Relaxed surfaces of Na3SiGa3Se8 (P4/nbm)

Miller indices refer to the conventional cell with roughly a = 7.7 Å, c = 12.4 Å. A slab's termination, or an adsorbate's site, needn't be the most stable one. Unless it was free, the lattice is the bulk crystal's, which may come from another functional.

A (100) slab (12 Ga, 12 Na, 32 Se and 4 Si atoms), relaxed in r2SCAN:
60
Lattice="7.7738 0 0 0 12.4102 0 0 0 29.115" pbc="T T F"
Se 1.235 1.458 7.309
Se 6.322 4.683 7.34
Se 1.452 7.727 7.34
Se 6.539 10.952 7.309
Ga 7.694 3.126 8.512
Ga 0 6.205 8.533
Ga 0.08 9.285 8.512
Si 0 0 8.559
Na 3.734 2.513 8.903
Na 4.04 9.898 8.903
Na 3.887 6.205 9.014
Se 6.478 1.444 9.81
Se 1.319 4.59 9.842
Se 6.455 7.82 9.842
Se 1.295 10.966 9.81
Se 5.194 4.613 11.316
Se 2.58 7.797 11.316
Se 2.589 1.43 11.406
Se 5.185 10.981 11.406
Na 7.668 2.44 12.491
Na 0 6.205 12.496
Na 0.106 9.971 12.491
Ga 3.838 3.129 12.635
Ga 3.887 6.205 12.634
Ga 3.936 9.281 12.635
Si 3.887 0 12.65
Se 5.113 1.48 13.898
Se 2.516 4.659 13.907
Se 5.258 7.751 13.907
Se 2.661 10.93 13.898
Se 1.226 1.48 15.217
Se 6.403 4.659 15.208
Se 1.371 7.751 15.208
Se 6.547 10.93 15.217
Si 0 0 16.465
Ga 7.724 3.129 16.48
Ga 0 6.205 16.481
Ga 0.049 9.281 16.48
Na 3.781 2.44 16.624
Na 3.887 6.205 16.619
Na 3.992 9.971 16.624
Se 6.476 1.43 17.709
Se 1.298 10.981 17.709
Se 1.307 4.613 17.799
Se 6.467 7.797 17.799
Se 2.592 1.444 19.304
Se 5.206 4.59 19.273
Se 2.568 7.82 19.273
Se 5.182 10.966 19.304
Na 0 6.205 20.101
Na 7.621 2.513 20.212
Na 0.153 9.898 20.212
Si 3.887 0 20.556
Ga 3.807 3.126 20.603
Ga 3.887 6.205 20.582
Ga 3.967 9.285 20.603
Se 5.121 1.458 21.806
Se 2.435 4.683 21.775
Se 5.339 7.727 21.775
Se 2.652 10.952 21.806

A (312) slab (30 Ga, 30 Na, 80 Se and 10 Si atoms), relaxed in r2SCAN with the first 56 atoms held:
150
Lattice="16.5794 0 0 1.9995 19.7925 0 0 0 26.6655" pbc="T T F"
Se 14.931 2.331 11.206
Se 12.521 5.627 11.244
Se 13.379 15.519 11.247
Na 9.157 0.639 11.272
Na 1.867 10.535 11.272
Se 15.848 12.217 11.322
Se 2.914 7.711 11.984
Se 6.405 14.421 11.981
Se 3.996 17.718 12.019
Se 5.384 4.408 12.059
Ga 7.811 4.227 12.18
Ga 16.059 4.196 12.2
Na 8.29 9.16 12.19
Ga 8.769 14.092 12.2
Ga 17.1 14.123 12.18
Na 17.579 19.056 12.19
Se 1.906 4.015 12.321
Se 4.376 0.712 12.396
Se 5.294 10.498 12.361
Se 2.884 13.795 12.399
Se 11.349 2.796 13.136
Na 14.713 7.785 13.109
Se 12.49 12.696 13.133
Se 10.021 15.999 13.058
Na 7.423 17.681 13.109
Se 8.939 6.093 13.174
Si 5.467 2.501 13.333
Ga 13.757 2.501 13.333
Ga 6.467 12.397 13.333
Si 14.757 12.397 13.333
Se 7.734 2.202 13.533
Se 11.286 8.805 13.492
Se 8.876 12.102 13.53
Na 5.512 7.113 13.557
Na 14.801 17.01 13.557
Se 12.203 18.691 13.607
Se 0.761 1.103 14.266
Se 14.931 4.4 14.304
Se 1.739 10.883 14.344
Se 15.848 14.186 14.27
Ga 3.124 0.775 14.486
Ga 11.456 0.806 14.465
Na 11.935 5.738 14.475
Ga 4.166 10.702 14.465
Ga 12.414 10.671 14.486
Na 4.645 15.635 14.475
Se 14.841 10.49 14.607
Se 18.228 16.973 14.647
Se 13.819 0.477 14.685
Se 0.731 7.187 14.681
Se 4.376 2.682 15.344
Na 1.778 4.363 15.394
Se 7.704 9.271 15.421
Na 11.068 14.26 15.394
Se 8.845 19.171 15.418
Se 5.294 12.567 15.459
Se 13.324 1.532 7.462
Se 14.294 11.375 7.494
Se 13.636 7.595 7.745
Se 14.657 17.232 7.776
Se 0.648 3.165 7.924
Ga 15.597 1.626 8.032
Na 16.079 5.769 8.038
Ga 16.605 11.514 7.99
Na 17.715 16.376 7.996
Se 17.904 13.316 8.22
Se 5.155 19.665 8.559
Si 14.591 9.427 8.686
Se 3.861 9.857 8.662
Ga 15.595 19.267 8.7
Se 16.898 9.279 8.755
Se 4.012 15.65 8.905
Se 18.021 19.211 8.922
Se 2.834 5.783 8.995
Na 15.157 14.324 9.143
Na 7.262 14.414 9.076
Se 6.752 1.26 9.186
Na 6.067 4.336 9.186
Ga 6.164 9.744 9.229
Si 7.239 19.562 9.319
Se 7.6 11.47 9.39
Se 10.039 7.98 9.703
Se 10.997 17.66 9.681
Ga 4.016 7.74 9.812
Ga 13.413 17.493 9.808
Se 6.415 7.482 9.946
Ga 12.393 7.598 9.86
Ga 5.035 17.585 9.87
Na 12.229 2.851 10.026
Se 8.963 4.018 10.077
Na 4.548 12.582 10.134
Se 10.041 14.01 10.103
Se 7.504 17.465 10.07
Na 1.595 1.787 10.321
Se 13.591 9.54 10.744
Se 14.405 19.426 10.827
Se 16.145 6.271 10.909
Na 10.906 11.062 10.904
Se 17.022 16.186 10.947
Si 1.831 5.934 11.048
Ga 10.102 5.973 11.03
Si 11.111 15.834 11.029
Ga 2.859 15.808 11.068
Ga 10.122 8.925 15.636
Si 1.814 8.964 15.617
Ga 2.785 18.883 15.597
Si 11.113 18.856 15.637
Se 5.202 18.505 15.718
Na 9.318 3.836 15.762
Se 4.08 8.627 15.756
Se 7.819 15.264 15.838
Se 6.634 5.358 15.921
Na 2.05 13.111 16.344
Na 15.677 2.316 16.532
Se 10.183 0.888 16.562
Se 11.261 10.88 16.589
Na 7.995 12.047 16.639
Se 14.72 17.225 16.596
Se 13.81 7.416 16.72
Ga 7.832 7.3 16.805
Ga 17.189 17.106 16.796
Ga 16.209 7.158 16.853
Ga 8.811 17.197 16.857
Se 10.185 6.918 16.962
Se 11.227 17.03 16.985
Se 12.625 3.428 17.275
Si 14.984 15.128 17.346
Ga 14.061 5.154 17.437
Na 5.067 0.574 17.522
Na 14.157 10.562 17.48
Se 13.472 13.638 17.479
Na 12.962 0.484 17.59
Se 17.39 9.115 17.671
Se 4.203 15.479 17.744
Se 18.212 19.041 17.76
Se 3.327 5.619 17.91
Se 16.364 5.041 18.003
Si 5.633 5.471 17.979
Ga 6.629 15.423 17.966
Se 17.069 15.026 18.107
Se 2.321 1.582 18.446
Na 4.145 9.129 18.627
Ga 4.627 13.272 18.633
Ga 3.619 3.384 18.676
Se 2.997 11.733 18.741
Na 4.509 18.315 18.669
Se 6.588 7.303 18.92
Se 7.567 17.459 18.889
Se 5.931 3.523 19.172
Se 6.901 13.366 19.204

A (110) slab (12 Ga, 12 Na, 32 Se and 4 Si atoms), relaxed in r2SCAN:
60
Lattice="10.9938 0 0 0 12.4102 0 0 0 25.8138" pbc="T T F"
Na 5.497 6.205 8.021
Na 10.893 3.174 8.063
Na 0.101 9.236 8.063
Se 2.628 1.495 8.344
Se 8.258 4.706 8.251
Se 2.736 7.704 8.251
Se 8.366 10.915 8.344
Se 6.453 1.413 9.945
Se 4.541 10.997 9.945
Si 2.75 0.005 10.083
Ga 8.133 3.122 10.093
Ga 2.86 9.288 10.093
Si 8.244 12.405 10.083
Se 9.977 1.49 10.2
Ga 2.73 3.092 10.179
Se 4.554 4.636 10.206
Ga 2.692 6.213 10.186
Ga 8.301 6.197 10.186
Se 6.44 7.775 10.206
Ga 8.263 9.318 10.179
Se 1.017 10.92 10.2
Se 0.878 4.624 10.312
Se 10.116 7.786 10.312
Se 2.796 1.409 11.911
Se 8.197 11.001 11.911
Se 8.186 4.594 11.988
Se 2.808 7.816 11.988
Na 5.567 2.406 12.801
Na 5.497 6.205 12.816
Na 5.427 10.004 12.801
Na 0.07 2.406 13.012
Na 0 6.205 12.998
Na 10.924 10.004 13.012
Se 2.689 4.594 13.826
Se 8.305 7.816 13.826
Se 8.293 1.409 13.903
Se 2.7 11.001 13.903
Se 6.374 4.624 15.502
Se 4.619 7.786 15.502
Se 4.48 1.49 15.613
Ga 8.227 3.092 15.635
Se 10.051 4.636 15.607
Ga 2.804 6.197 15.628
Ga 8.189 6.213 15.628
Se 0.943 7.775 15.607
Ga 2.767 9.318 15.635
Se 6.514 10.92 15.613
Si 8.247 0.005 15.73
Ga 2.636 3.122 15.721
Ga 8.357 9.288 15.721
Si 2.747 12.405 15.73
Se 0.956 1.413 15.869
Se 10.038 10.997 15.869
Se 8.125 1.495 17.47
Se 2.869 10.915 17.47
Se 2.761 4.706 17.563
Se 8.233 7.704 17.563
Na 5.396 3.174 17.751
Na 0 6.205 17.792
Na 5.598 9.236 17.751

A (212) slab (24 Ga, 24 Na, 64 Se and 8 Si atoms), relaxed in r2SCAN with the first 58 atoms held:
120
Lattice="14.6439 0 0 -4.1267 16.8858 0 0 0 26.0305" pbc="T T F"
Na 1.132 3.855 10.741
Si 8.454 3.855 10.741
Ga 3.737 8.071 10.727
Ga -0.932 12.298 10.741
Ga 9.043 16.526 10.754
Se 10.355 2.589 10.964
Se 1.096 10.975 10.993
Se -3.624 15.189 10.977
Na 2.214 16.646 11.038
Se 5.82 6.849 11.055
Se 6.961 15.44 11.404
Se 3.16 1.379 11.482
Se 6.553 2.814 11.495
Se 13.083 5.593 11.466
Se 1.761 6.982 11.532
Se 8.291 9.761 11.503
Se 11.685 11.196 11.516
Se 3.757 14.021 11.594
Se 9.024 5.726 11.942
Se 13.748 1.6 12.005
Se 4.49 9.986 12.033
Na 8.504 12.815 11.959
Se -0.302 14.271 12.021
Ga 1.674 12.935 12.243
Ga 1.132 0.277 12.257
Ga 11.107 4.504 12.271
Na -0.932 8.719 12.257
Si 6.39 8.719 12.257
Na 4.277 4.624 12.555
Na 10.567 0.793 13.476
Ga 3.737 0.913 13.76
Ga -0.932 5.141 13.773
Ga 9.043 9.368 13.787
Na -2.995 13.584 13.773
Si 4.327 13.584 13.773
Se 1.096 3.817 14.026
Se 11.02 8.032 14.01
Se 6.228 12.317 13.997
Na 2.214 9.488 14.071
Se 1.693 16.577 14.088
Se 6.961 8.282 14.437
Se 8.291 2.603 14.536
Se 11.685 4.039 14.549
Se -0.967 11.107 14.515
Se 2.426 12.542 14.528
Se 8.956 15.321 14.499
Se 3.757 6.863 14.627
Se -2.366 16.71 14.565
Na 8.504 5.657 14.992
Se 9.621 11.328 15.038
Se 4.897 15.454 14.975
Se 4.49 2.828 15.066
Se -0.302 7.114 15.054
Si 6.39 1.562 15.29
Na 13.712 1.562 15.29
Ga 1.674 5.777 15.276
Ga 11.649 10.005 15.29
Ga 6.98 14.232 15.304
Se 11.148 5.555 7.901
Se 10.374 9.598 7.937
Se 6.491 9.922 7.908
Se 0.632 5.322 7.99
Na 0.892 10.922 8.034
Se 5.945 13.906 8
Na 10.813 15.216 7.986
Se 5.348 1.002 8.081
Se 1.232 1.105 8.093
Ga -1.444 6.417 8.127
Na 5.839 6.82 8.133
Ga 3.247 2.089 8.22
Se 1.83 13.8 8.236
Ga 3.783 14.876 8.177
Si 8.453 10.65 8.295
Se 3.199 8.541 8.428
Se -1.575 12.758 8.407
Se 8.312 16.879 8.431
Se 7.92 4.283 8.554
Na 12.394 3.096 8.8
Se 8.629 0.137 8.893
Se 3.864 4.308 8.862
Se -0.845 8.605 8.91
Se 9.012 12.72 8.952
Ga 5.92 3.08 9.158
Ga 1.215 7.33 9.171
Ga 11.177 11.545 9.209
Si 6.43 15.809 9.191
Na -0.768 15.811 9.386
Na 4.318 11.688 9.515
Na 10.544 7.431 10.056
Na 0.174 14.872 15.974
Na 6.399 10.616 16.516
Na 11.485 6.492 16.644
Si 4.288 6.494 16.839
Ga -0.46 10.758 16.822
Ga 8.924 2.337 16.872
Ga 9.502 14.973 16.859
Se 6.215 5.281 17.137
Se 1.705 9.583 17.078
Se -3.082 13.698 17.121
Se 10.98 1.11 17.169
Na 2.45 2.322 17.231
Se 6.925 1.134 17.476
Se 2.406 5.424 17.6
Se 12.293 9.545 17.624
Se 7.518 13.762 17.603
Si 2.264 11.653 17.735
Ga 11.598 3.328 17.811
Se 8.887 8.503 17.795
Se -1.032 4.312 17.938
Se 9.497 4.415 17.95
Ga 6.935 7.427 17.853
Na 4.879 15.483 17.897
Ga -2.482 15.886 17.904
Se 14.212 0.095 18.041
Na -0.095 7.087 18.044
Se 4.773 8.397 18.031
Na 9.825 11.381 17.996
Se 4.226 12.381 18.122
Se 0.344 12.705 18.094
Se -0.43 16.748 18.13

A (111) slab (18 Ga, 18 Na, 48 Se and 6 Si atoms), relaxed in r2SCAN with the first 38 atoms held:
90
Lattice="10.9938 0 0 5.4969 13.5731 0 0 0 29.8978" pbc="T T F"
Se 6.383 0.901 11.801
Se 10.108 0.901 11.801
Se 13.742 10.849 12.134
Ga 2.748 2.334 12.436
Ga 8.245 2.334 12.436
Se 13.742 7.392 12.738
Se 4.611 3.767 13.071
Se 11.88 3.767 13.071
Na 5.497 11.401 13.446
Na 10.994 11.401 13.446
Se 2.748 0.147 13.504
Ga 2.748 5.145 13.681
Ga 8.245 5.145 13.681
Se 8.245 10.059 13.919
Se 6.473 6.675 14.358
Se 10.018 6.675 14.358
Se 8.245 3.013 14.774
Na 5.497 1.221 14.949
Na 10.994 1.221 14.949
Si 8.245 8.008 14.949
Si 13.742 8.008 14.949
Se 13.742 13.002 15.124
Se 4.521 9.341 15.539
Se 11.97 9.341 15.539
Se 2.748 5.957 15.979
Ga 8.245 10.87 16.217
Ga 13.742 10.87 16.217
Se 2.748 2.296 16.394
Na 5.497 4.615 16.452
Na 10.994 4.615 16.452
Se 6.383 12.248 16.827
Se 10.108 12.248 16.827
Se 8.245 8.623 17.16
Ga 2.748 0.108 17.462
Ga 8.245 0.108 17.462
Se 8.245 5.166 17.764
Se 6.383 1.541 18.097
Se 10.108 1.541 18.097
Se 8.245 9.664 7.654
Ga 8.245 4.468 8.097
Se 6.397 5.948 8.106
Se 10.093 5.948 8.106
Se 8.245 2.205 8.218
Ga 8.245 7.432 8.575
Na 5.803 0.427 8.912
Na 10.688 0.427 8.912
Se 13.742 12.282 8.864
Ga 13.742 7.339 9.209
Se 4.517 8.93 9.256
Se 11.974 8.93 9.256
Se 2.748 5.161 9.675
Si 8.245 10.258 9.823
Si 13.742 10.239 9.901
Se 2.748 1.671 10.067
Na 5.404 3.832 10.137
Na 11.086 3.832 10.137
Se 6.476 11.608 10.465
Se 10.015 11.608 10.465
Se 8.245 8.238 10.914
Ga 8.245 13.101 11.176
Ga 13.742 13.08 11.187
Se 8.245 4.509 11.381
Na 5.536 7.14 11.47
Na 10.954 7.14 11.47
Na 5.458 8.876 18.428
Na 11.033 8.876 18.428
Se 13.742 11.507 18.517
Ga 2.748 2.915 18.722
Ga 8.245 2.935 18.711
Se 13.742 7.777 18.984
Se 4.518 4.408 19.433
Se 11.973 4.408 19.433
Se 2.748 0.772 19.831
Na 5.589 12.183 19.761
Na 10.901 12.183 19.761
Si 8.245 5.776 19.997
Si 2.748 5.758 20.075
Se 8.245 10.855 20.223
Se 6.477 7.086 20.642
Se 10.014 7.086 20.642
Ga 8.245 8.676 20.689
Na 5.803 2.016 20.986
Na 10.688 2.016 20.986
Se 8.245 3.733 21.034
Ga 13.742 8.584 21.323
Se 8.245 0.237 21.68
Se 4.596 10.067 21.792
Se 11.894 10.067 21.792
Ga 13.742 11.547 21.8
Se 2.748 6.352 22.244

A (313) slab (30 Ga, 30 Na, 80 Se and 10 Si atoms), relaxed in r2SCAN with the first 62 atoms held:
150
Lattice="14.6439 0 0 -4.1267 24.234 0 0 0 26.4146" pbc="T T F"
Ga 3.195 1.791 11.094
Ga 1.132 13.908 11.094
Se 5.223 0.446 11.179
Se 1.761 20.651 11.214
Se 9.024 19.354 11.464
Se 8.291 23.412 11.533
Ga 13.17 5.983 11.637
Ga 11.107 18.1 11.637
Se 1.168 0.601 11.725
Se 0.503 4.63 11.69
Na 6.34 6.067 11.933
Na 4.277 18.184 11.933
Se 11.087 4.824 12.145
Se 4.49 23.569 12.087
Se 7.884 3.393 12.156
Se 10.355 8.883 12.214
Na 1.132 10.167 12.151
Si 8.454 10.167 12.151
Na -0.932 22.284 12.151
Si 6.39 22.284 12.151
Na 12.631 2.151 12.368
Na 10.567 14.268 12.368
Se 3.824 3.588 12.611
Se 3.16 7.617 12.576
Ga 5.801 2.235 12.665
Ga 3.737 14.352 12.665
Se 6.553 9.04 12.769
Se 5.82 13.098 12.838
Se -0.896 7.772 13.123
Se -1.561 11.801 13.088
Ga 1.132 6.427 13.207
Ga -0.932 18.544 13.207
Se 1.761 13.17 13.327
Se 1.096 17.199 13.292
Se 9.024 11.873 13.577
Se 8.291 15.931 13.646
Ga 11.107 10.619 13.75
Ga 9.043 22.736 13.75
Se 11.685 17.354 13.839
Se -3.624 21.383 13.804
Na 4.277 10.703 14.047
Na 2.214 22.82 14.047
Se 4.49 16.088 14.201
Se 10.355 1.402 14.327
Na 1.132 2.686 14.264
Si 8.454 2.686 14.264
Na -0.932 14.803 14.264
Si 6.39 14.803 14.264
Se 3.757 20.146 14.27
Se 6.961 21.577 14.258
Na 10.567 6.787 14.481
Na 8.504 18.904 14.481
Se 3.16 0.136 14.689
Se -0.302 20.341 14.724
Ga 3.737 6.871 14.778
Ga 1.674 18.988 14.778
Se 6.553 1.559 14.882
Se 5.82 5.617 14.951
Se 13.748 0.291 15.236
Se 13.083 4.32 15.201
Ga -0.932 11.063 15.321
Ga -2.995 23.18 15.321
Se 0.402 19.385 7.647
Se 10.966 19.684 7.587
Se 10.352 23.852 7.886
Ga -1.65 20.58 7.965
Se 6.523 24.109 7.981
Na 5.113 0.775 8.261
Se 3.084 22.573 8.291
Si 12.575 0.657 8.366
Na -2.115 17.466 8.51
Se 10.062 3.793 8.566
Na 0.284 5.077 8.73
Se 2.574 2.55 8.837
Se 5.92 3.679 8.785
Ga 7.892 4.712 8.886
Ga 1.13 21.32 8.937
Se -0.913 22.634 8.864
Se 5.322 7.696 9.148
Na 9.158 21.391 9.148
Se 1.195 7.816 9.219
Se 13.178 2.553 9.403
Se 12.421 6.688 9.405
Ga 3.219 8.751 9.441
Ga 0.664 1.277 9.495
Se 0.505 12.065 9.66
Na 8.66 1.355 9.85
Se 10.991 12.408 9.813
Se 8.614 6.744 9.886
Si 10.547 5.511 10.011
Se 7.893 10.868 10.048
Ga -1.554 13.137 10.008
Na 5.823 13.544 9.967
Na 3.445 5.354 10.119
Na 12.299 9.808 10.135
Se 6.422 16.712 10.098
Se 10.261 16.268 10.182
Na 0.987 17.785 10.306
Se 3.832 10.872 10.368
Ga 5.886 9.618 10.472
Se 3.151 15.146 10.47
Ga 3.734 21.874 10.48
Si 8.375 17.379 10.604
Se 5.841 20.635 10.663
Se -0.892 15.278 10.896
Se -1.59 19.287 10.999
Se 1.791 5.684 15.415
Se 1.092 9.693 15.518
Se 9.004 4.336 15.752
Si 6.47 7.591 15.811
Ga 11.111 3.097 15.935
Se 11.693 9.825 15.945
Ga 8.959 15.353 15.943
Se 11.012 14.099 16.047
Na -0.787 7.186 16.108
Se 4.583 8.703 16.233
Se 8.422 8.259 16.317
Na 2.546 15.163 16.279
Na -3.245 19.617 16.295
Na 9.021 11.427 16.448
Ga 1.755 11.834 16.407
Se 6.951 14.103 16.366
Si 4.297 19.46 16.404
Se 6.231 18.227 16.529
Se 3.853 12.563 16.601
Na 6.184 23.616 16.565
Se -0.304 12.906 16.755
Ga -0.464 23.694 16.92
Ga 11.625 16.22 16.973
Se 2.423 18.283 17.01
Se 1.666 22.418 17.011
Se -0.995 17.155 17.195
Na 5.687 3.58 17.267
Se 9.522 17.274 17.267
Ga 13.714 3.651 17.477
Ga 6.952 20.259 17.529
Se 1.113 2.337 17.551
Se 8.924 21.292 17.63
Se -2.373 22.421 17.578
Na -0.084 19.894 17.685
Se 4.782 21.178 17.849
Na 2.315 7.505 17.905
Si 6.397 0.08 18.048
Se 11.76 2.398 18.123
Na 9.731 24.195 18.154
Se 8.321 0.862 18.434
Ga 1.85 4.391 18.45
Se 4.493 1.119 18.529
Se 3.878 5.287 18.827
Se -0.201 5.586 18.768

A (101) slab (12 Ga, 12 Na, 32 Se and 4 Si atoms), relaxed in r2SCAN with the first 25 atoms held:
60
Lattice="7.7738 0 0 0 14.6439 0 0 0 26.9604" pbc="T T F"
Na 0 1.132 10.992
Ga 3.887 1.132 10.992
Si 0 8.454 10.992
Se 1.253 6.553 11.28
Se 2.57 13.748 11.276
Na 3.887 10.567 12.316
Se 6.457 13.083 12.338
Se 5.14 5.82 12.45
Ga 3.887 3.737 12.624
Ga 0 11.107 12.654
Se 6.52 9.024 12.828
Se 5.204 1.761 12.941
Na 0 4.277 12.962
Se 1.317 1.096 14.002
Se 2.634 8.291 13.998
Si 3.887 6.39 14.286
Ga 0 13.712 14.286
Na 3.887 13.712 14.286
Se 2.634 4.49 14.574
Se 1.317 11.685 14.57
Na 0 8.504 15.61
Se 5.204 11.02 15.632
Se 6.52 3.757 15.744
Ga 0 1.674 15.918
Ga 3.887 9.043 15.948
Se 1.419 5.088 7.439
Se 2.512 12.382 7.393
Se 2.937 8.533 7.486
Se 1.096 1.012 7.91
Na 3.55 2.739 7.996
Si 3.439 10.482 8.111
Ga 0.333 3.111 8.162
Se 5.198 0.515 9.037
Se 6.607 7.973 9.094
Ga 0.041 5.893 9.24
Na 0.057 12.962 9.166
Ga 3.809 13.24 9.284
Se 6.369 3.953 9.549
Se 5.063 11.124 9.529
Na 3.873 6.76 9.717
Se 1.256 10.362 10.71
Se 2.505 3.127 10.778
Se 5.161 6.97 16.106
Se 6.436 14.344 16.208
Na 3.973 2.731 16.87
Se 1.324 6.137 17.389
Na 7.655 11.466 17.499
Se 2.467 13.53 17.497
Si 7.735 4.273 17.628
Ga 3.922 11.565 17.664
Se 1.205 2.388 17.943
Se 2.542 9.573 17.864
Ga 7.415 6.975 18.842
Na 4.123 7.343 18.914
Ga 4.203 14.287 18.921
Na 7.354 0.199 19.078
Se 6.555 9.001 19.133
Se 4.911 1.703 19.443
Se 6.443 4.886 19.42
Se 5.334 12.28 19.493

A (103) slab (18 Ga, 18 Na, 48 Se and 6 Si atoms), relaxed in r2SCAN with the first 36 atoms held:
90
Lattice="7.7738 0 0 0 26.4178 0 0 0 25.7262" pbc="T T F"
Se 2.634 14.484 10.823
Se 1.317 1.383 10.889
Ga 3.887 4.359 11.012
Ga 0 17.594 11.062
Se 2.57 20.571 11.185
Se 1.253 7.47 11.252
Na 0 4.658 11.575
Se 6.457 19.465 11.773
Se 5.14 6.251 11.9
Si 0 9.261 11.95
Se 5.14 12.271 12
Na 0 22.47 11.95
Ga 3.887 22.47 11.95
Se 6.457 25.475 12.127
Na 0 13.864 12.326
Se 1.253 11.053 12.648
Se 2.57 24.369 12.715
Ga 0 0.928 12.838
Ga 3.887 14.163 12.888
Se 1.317 17.14 13.011
Se 2.634 4.039 13.078
Na 3.887 1.227 13.401
Se 5.204 16.034 13.599
Se 6.52 2.82 13.726
Si 3.887 5.83 13.776
Se 6.52 8.84 13.826
Ga 0 19.039 13.776
Na 3.887 19.039 13.776
Se 5.204 22.044 13.953
Na 3.887 10.433 14.152
Se 2.634 7.621 14.474
Se 1.317 20.938 14.541
Ga 0 10.732 14.714
Ga 3.887 23.914 14.664
Se 2.57 13.708 14.837
Se 1.253 0.607 14.904
Se 1.144 14.674 7.104
Se 3.112 0.87 7.188
Ga 1.257 26.001 7.727
Se 6.817 0.271 7.945
Se 5.043 19.134 8.003
Se 5.131 13.258 8.269
Se 6.249 5.948 8.381
Na 7.269 3.203 8.468
Na 4.019 16.09 8.524
Na 0.092 12.26 8.571
Si 0.452 15.962 8.624
Na 7.46 20.374 8.932
Se 1.411 17.925 9.047
Ga 3.046 2.331 9.07
Se 2.364 4.594 9.103
Se 1.442 24.18 9.197
Ga 7.337 7.494 9.54
Se 2.525 10.918 9.469
Ga 4.292 20.557 9.558
Na 3.854 8.414 9.928
Si 3.87 12.62 9.969
Se 5.327 22.71 9.983
Se 6.542 9.685 10.051
Ga 7.695 25.879 10.124
Se 6.609 15.674 10.154
Na 3.989 25.431 10.168
Se 5.052 2.341 10.375
Se 6.609 12.751 15.351
Ga 3.966 15.63 15.602
Na 7.672 16.078 15.558
Se 5.052 25.835 15.572
Se 5.118 5.406 15.676
Se 6.333 18.799 15.743
Si 0.017 2.471 15.757
Na 0.033 6.677 15.798
Ga 4.323 7.597 16.186
Ga 7.368 20.952 16.168
Se 1.362 4.174 16.257
Se 2.445 17.329 16.529
Se 1.523 10.497 16.623
Ga 0.841 12.76 16.657
Se 2.476 23.584 16.679
Na 4.201 21.135 16.794
Si 3.435 25.547 17.102
Na 3.795 2.831 17.155
Na 7.642 25.419 17.202
Se 5.411 9.143 17.345
Na 4.392 11.888 17.258
Se 6.53 1.833 17.457
Se 6.617 22.375 17.723
Se 4.843 14.82 17.781
Ga 2.63 15.508 18
Se 0.775 14.221 18.538
Se 2.743 0.417 18.622

A (213) slab (24 Ga, 24 Na, 64 Se and 8 Si atoms), relaxed in r2SCAN with the first 50 atoms held:
120
Lattice="16.5794 0 0 3.645 16.9963 0 0 0 26.2493" pbc="T T F"
Se 18.228 15.617 11
Na 1 3.341 11.129
Ga 2.822 11.839 11.129
Si 11.112 11.839 11.129
Se 12.203 7.992 11.165
Se 15.818 6.099 11.429
Na 14.801 14.604 11.402
Se 16.993 11.753 11.473
Se 3.996 9.78 11.686
Ga 5.124 6.012 11.776
Ga 13.455 6.003 11.812
Se 14.583 2.235 11.902
Se 1.586 0.262 12.115
Se 2.76 5.917 12.159
Na 7.423 14.408 12.186
Se 6.376 4.024 12.423
Si 7.467 0.176 12.459
Ga 15.757 0.176 12.459
Na 17.579 8.675 12.459
Se 3.996 13.395 12.588
Na 11.156 2.941 12.733
Se 5.2 0.089 12.809
Se 7.551 11.398 12.895
Se 12.203 15.219 12.968
Ga 5.124 11.346 13.107
Ga 13.455 11.337 13.143
Se 6.376 7.464 13.281
Se 9.734 5.597 13.441
Se 11.028 11.284 13.354
Na 3.778 2.745 13.516
Se 14.583 9.288 13.661
Se 8.558 1.662 13.826
Si 7.467 5.51 13.79
Ga 15.757 5.51 13.79
Na 17.579 14.008 13.79
Se 13.348 5.424 14.134
Na 11.156 8.274 14.064
Se 15.818 16.766 14.09
Se 16.93 3.451 14.348
Ga 5.124 16.679 14.437
Ga 13.455 16.67 14.473
Se 14.583 12.902 14.563
Na 3.778 8.079 14.847
Se 18.165 10.929 14.776
Se 19.34 16.584 14.821
Na 13.934 2.345 15.121
Si 7.467 10.843 15.121
Ga 15.757 10.843 15.121
Se 6.376 14.691 15.084
Se 16.93 7.066 15.249
Se 9.739 2.663 7.555
Se 14.636 7.03 7.773
Na 18.304 15.657 7.916
Se 13.38 1.491 8.126
Ga 16.809 6.845 8.292
Se 1.567 4.902 8.39
Se 15.739 14.305 8.421
Se 0.293 0.689 8.467
Si 11.212 1.672 8.679
Na 14.862 4.237 8.659
Na 4.338 9.717 8.747
Se 2.871 12.514 8.783
Ga 2.481 0.742 8.986
Se 7.574 15.859 9.155
Se 18.197 8.514 9.263
Se 6.361 11.932 9.261
Se 5.224 6.618 9.447
Ga 17.17 12.891 9.382
Se 8.873 6.551 9.598
Ga 8.562 12.08 9.593
Na 7.78 3.682 9.687
Na 14.696 9.189 9.725
Se 3.857 2.507 9.804
Ga 2.831 6.445 9.766
Se 10.105 10.293 9.753
Na 4.667 14.812 9.856
Se 7.532 0.669 10.232
Se 12.099 4.547 10.338
Si 10.854 6.399 10.343
Ga 5.118 0.549 10.385
Ga 13.489 0.682 10.468
Se 9.975 13.743 10.542
Se 11.04 0.699 10.692
Se 13.382 11.904 10.765
Na 7.345 9.073 10.853
Na 11.233 13.61 15.397
Se 5.197 10.778 15.484
Se 3.894 4.987 15.557
Se 8.604 8.939 15.707
Ga 1.444 5.004 15.782
Se 2.835 1.139 15.911
Ga 9.816 5.137 15.864
Si 7.725 16.283 15.906
Se 7.402 5.017 16.018
Se 11.077 3.179 16.446
Na 13.912 7.871 16.393
Se 8.474 12.39 16.496
Na 3.883 13.494 16.525
Ga 15.748 16.238 16.483
Na 7.153 2.005 16.562
Ga 10.017 10.602 16.657
Se 9.706 16.131 16.652
Se 13.355 16.065 16.802
Ga 17.988 9.791 16.868
Se 12.218 10.751 16.988
Se 16.961 14.169 16.986
Se 11.005 6.823 17.094
Ga 12.453 4.944 17.264
Se 15.708 10.168 17.467
Na 14.241 12.966 17.502
Na 16.651 1.449 17.59
Si 3.722 4.015 17.57
Se 14.641 4.997 17.783
Se 2.84 8.377 17.829
Se 13.367 0.785 17.859
Ga 18.349 15.838 17.958
Se 1.554 4.195 18.123
Na 16.854 7.026 18.333
Se 3.943 15.653 18.476
Se 5.195 3.023 18.694
